Relaxed structures: FePdF6

In FePdF6, every Pd atom was replaced by Ni or Pt. Each began in the structure of FePdF6, and the atoms and the lattice relaxed within its symmetry.

FePdF6 (R-3), spin-polarized, unstable to distortion according to a learned potential, relaxed in PBEsol (GPAW):
{"group": "R-3", "cell": {"a": 5.116, "c": 13.696}, "sites": [["F", "18f", 0.008, 0.6273, 0.7483], ["Fe", "3a", 0, 0, 0], ["Pd", "3b", 0, 0, 0.5]]}

FeNiF6 (R-3), spin-polarized, relaxed in PBEsol (GPAW):
{"group": "R-3", "cell": {"a": 4.993, "c": 13.134}, "sites": [["F", "18f", 0.0008, 0.3849, 0.2503], ["Fe", "3a", 0, 0, 0], ["Ni", "3b", 0, 0, 0.5]]}

FePtF6 (R-3), spin-polarized, relaxed in r2SCAN (VASP):
{"group": "R-3", "cell": {"a": 5.017, "c": 13.93}, "sites": [["F", "18f", 0.007, 0.3622, 0.7487], ["Fe", "3a", 0, 0, 0], ["Pt", "3b", 0, 0, 0.5]]}

FePtF6 (R-3), spin-polarized, relaxed in PBEsol (GPAW):
{"group": "R-3", "cell": {"a": 5.079, "c": 13.822}, "sites": [["F", "18f", 0.0031, 0.6348, 0.7497], ["Fe", "3a", 0, 0, 0], ["Pt", "3b", 0, 0, 0.5]]}

FeNiF6 (R-3), held on the lattice of FePdF6, spin-polarized, relaxed in r2SCAN (VASP):
{"group": "R-3", "cell": {"a": 5.014, "c": 13.762}, "sites": [["F", "18f", 0.0009, 0.4047, 0.7488], ["Fe", "3a", 0, 0, 0], ["Ni", "3b", 0, 0, 0.5]]}

FeNiF6 (R-3), held on the lattice of FePdF6, spin-polarized, relaxed in PBEsol (GPAW):
{"group": "R-3", "cell": {"a": 5.117, "c": 13.696}, "sites": [["F", "18f", 0.0006, 0.5816, 0.2508], ["Fe", "3a", 0, 0, 0], ["Ni", "3b", 0, 0, 0.5]]}
